Relaxed structures: F-43m CuI(110) on Pbcn MgTe2O5(001)

3 cells of CuI(110) on 1 of MgTe2O5(001), with [1-1-2] along [100]; the film is strained by +2.1% and −1.5% in the plane and +0.0% along its normal. The learned potential PET-MAD placed the film on the substrate, for up to three pairs of terminations. DFT then relaxed up to 6 Å on each side of the interface, with the rest of the substrate held and the rest of the film rigid, and the same atoms of each slab alone.

The interface (27 Cu, 27 I, 14 Mg, 70 O and 28 Te atoms), relaxed in r2SCAN+rVV10:
166
Lattice="7.2171 0 0 0 10.5865 0 0 0 53.76" pbc="T T F"
Te 6.075 3.821 6.947
Te 4.749 9.116 6.945
O 4.499 4.698 7.289
O 6.326 9.992 7.286
O 5.9 2.233 7.939
O 4.917 7.529 7.937
O 0.078 4.672 8.164
O 3.526 9.963 8.164
Mg 0.074 0.663 8.484
Mg 3.531 5.957 8.484
O 1.459 2.101 8.694
O 2.141 7.391 8.699
O 2.524 4.588 9.529
O 1.083 9.883 9.531
Te 0.975 3.573 9.709
Te 2.631 8.864 9.712
Te 4.531 1.651 9.802
Te 6.293 6.943 9.803
O 6.136 0.743 10.138
O 4.688 6.036 10.14
O 4.928 3.147 10.873
O 5.9 8.439 10.875
O 3.588 0.653 11.262
Mg 3.588 4.689 11.292
O 0.022 5.948 11.26
Mg 0.018 9.984 11.292
O 2.184 3.142 11.683
O 1.425 8.435 11.684
O 1.075 0.698 12.467
O 2.534 5.991 12.467
Te 2.648 1.641 12.727
Te 0.96 6.934 12.727
Te 6.257 3.653 12.796
Te 4.569 8.946 12.796
O 4.683 4.596 13.057
O 6.142 9.889 13.057
O 5.841 2.166 13.852
O 4.985 7.459 13.852
Mg 0 0.598 14.247
O 0 4.642 14.247
Mg 3.609 5.891 14.247
O 3.609 9.936 14.247
O 1.376 2.166 14.642
O 2.232 7.459 14.642
O 2.534 4.596 15.436
O 1.075 9.889 15.436
Te 0.96 3.653 15.697
Te 2.648 8.946 15.697
Te 4.569 1.641 15.766
Te 6.257 6.934 15.766
O 6.142 0.698 16.027
O 4.683 5.991 16.027
O 4.985 3.128 16.821
O 5.841 8.421 16.821
O 3.609 0.651 17.216
Mg 3.609 4.695 17.216
O 0 5.944 17.216
Mg 0 9.989 17.216
O 2.232 3.128 17.611
O 1.376 8.421 17.611
O 1.075 0.698 18.406
O 2.534 5.991 18.406
Te 2.648 1.641 18.667
Te 6.257 3.653 18.736
Te 0.96 6.934 18.667
Te 4.569 8.946 18.736
O 4.683 4.596 18.997
O 6.142 9.889 18.997
O 5.841 2.166 19.791
O 4.985 7.459 19.791
Mg 0 0.598 20.186
O 0 4.642 20.186
Mg 3.609 5.891 20.186
O 3.609 9.936 20.186
O 1.376 2.166 20.581
O 2.232 7.459 20.581
O 2.534 4.596 21.376
O 1.075 9.889 21.376
Te 0.96 3.653 21.636
Te 2.648 8.946 21.636
Te 4.569 1.641 21.705
Te 6.257 6.934 21.705
O 6.136 0.68 21.939
O 4.693 5.966 21.94
O 5.048 3.128 22.744
O 5.764 8.43 22.719
Mg 3.63 4.688 23.137
Mg 7.186 9.975 23.125
O 3.639 0.657 23.175
O 7.173 5.964 23.205
O 2.299 3.136 23.563
O 1.299 8.428 23.565
O 1.072 0.754 24.25
O 2.534 6.053 24.274
Te 2.677 1.633 24.612
Te 0.928 6.936 24.629
Te 6.219 3.56 24.736
Te 4.594 8.852 24.74
O 4.668 4.559 24.909
O 6.142 9.858 24.886
O 5.73 2.072 25.709
O 5.111 7.361 25.692
Mg 7.144 0.649 25.92
Mg 3.679 5.952 25.948
O 7.05 4.624 26.315
O 3.793 9.942 26.316
O 1.261 2.197 26.513
O 2.402 7.528 26.55
O 0.959 9.921 26.998
O 2.625 4.658 27.051
Te 1.084 3.779 27.486
Te 2.524 9.129 27.496
I 4.027 2.989 29.71
I 6.269 10.02 29.774
I 1.43 6.522 29.912
Cu 2.226 4.284 30.941
Cu 4.553 0.838 30.994
Cu 6.942 7.953 31.174
Cu 7.073 0.637 31.868
Cu 4.742 4.145 31.867
I 0.112 3.22 31.979
I 4.82 6.743 31.993
Cu 2.279 7.773 31.963
I 2.455 10.329 31.985
Cu 6.237 7.678 33.9
Cu 3.831 0.625 33.956
Cu 1.433 4.133 33.977
I 3.846 3.219 34.12
I 6.23 10.271 34.135
I 1.405 6.73 34.166
Cu 0.253 0.666 36.189
I 0.269 3.268 36.189
Cu 5.064 4.194 36.189
I 5.08 6.797 36.189
Cu 2.658 7.723 36.189
I 2.674 10.325 36.189
Cu 3.861 0.666 38.305
I 3.877 3.268 38.305
Cu 1.455 4.194 38.305
I 1.471 6.797 38.305
Cu 6.267 7.723 38.305
I 6.283 10.325 38.305
Cu 0.253 0.666 40.421
I 0.269 3.268 40.421
Cu 5.064 4.194 40.421
I 5.08 6.797 40.421
Cu 2.658 7.723 40.421
I 2.674 10.325 40.421
I 3.82 3.212 42.466
I 1.414 6.741 42.466
I 6.226 10.27 42.466
Cu 3.838 0.62 42.676
Cu 1.432 4.149 42.676
Cu 6.244 7.678 42.676
I 0.04 3.22 44.6
I 4.852 6.749 44.6
I 2.446 10.277 44.6
Cu 7.096 0.635 44.736
Cu 4.691 4.164 44.736
Cu 2.285 7.693 44.736
Cu 4.547 0.834 45.562
Cu 2.141 4.363 45.562
Cu 6.953 7.892 45.562
I 3.864 2.977 46.825
I 1.458 6.506 46.825
I 6.27 10.035 46.825

The strained slab of F-43m CuI(110) alone (27 Cu and 27 I atoms), relaxed in r2SCAN+rVV10:
54
Lattice="7.2171 0 0 0 10.5865 0 0 0 30.24" pbc="T T F"
I 3.918 2.976 6.587
I 1.512 6.495 6.612
I 6.329 10.022 6.587
Cu 4.561 0.79 7.782
Cu 2.155 4.313 7.831
Cu 6.977 7.858 7.839
Cu 7.105 0.641 8.686
Cu 4.694 4.178 8.691
Cu 2.302 7.722 8.693
I 0.057 3.226 8.838
I 4.874 6.763 8.836
I 2.478 10.3 8.834
Cu 3.845 0.62 10.797
Cu 1.439 4.149 10.778
Cu 6.254 7.676 10.782
I 3.833 3.22 10.962
I 1.43 6.748 10.961
I 6.242 10.275 10.961
Cu 0.258 0.662 13.017
I 0.274 3.264 13.017
Cu 5.069 4.19 13.017
I 5.085 6.793 13.017
Cu 2.664 7.719 13.017
I 2.68 10.321 13.017
Cu 3.866 0.662 15.132
I 3.883 3.264 15.133
Cu 1.461 4.19 15.132
I 1.477 6.793 15.133
Cu 6.272 7.719 15.132
I 6.288 10.321 15.133
Cu 0.258 0.662 17.248
I 0.274 3.264 17.249
Cu 5.069 4.19 17.248
I 5.085 6.793 17.249
Cu 2.664 7.719 17.248
I 2.68 10.321 17.249
I 3.825 3.208 19.293
I 1.42 6.737 19.293
I 6.231 10.266 19.293
Cu 3.843 0.616 19.503
Cu 1.438 4.145 19.503
Cu 6.249 7.673 19.503
I 0.046 3.216 21.428
I 4.857 6.745 21.428
I 2.451 10.273 21.428
Cu 7.102 0.631 21.564
Cu 4.696 4.16 21.564
Cu 2.29 7.689 21.564
Cu 4.553 0.83 22.39
Cu 2.147 4.359 22.39
Cu 6.958 7.888 22.39
I 3.869 2.973 23.653
I 1.464 6.502 23.653
I 6.275 10.031 23.653
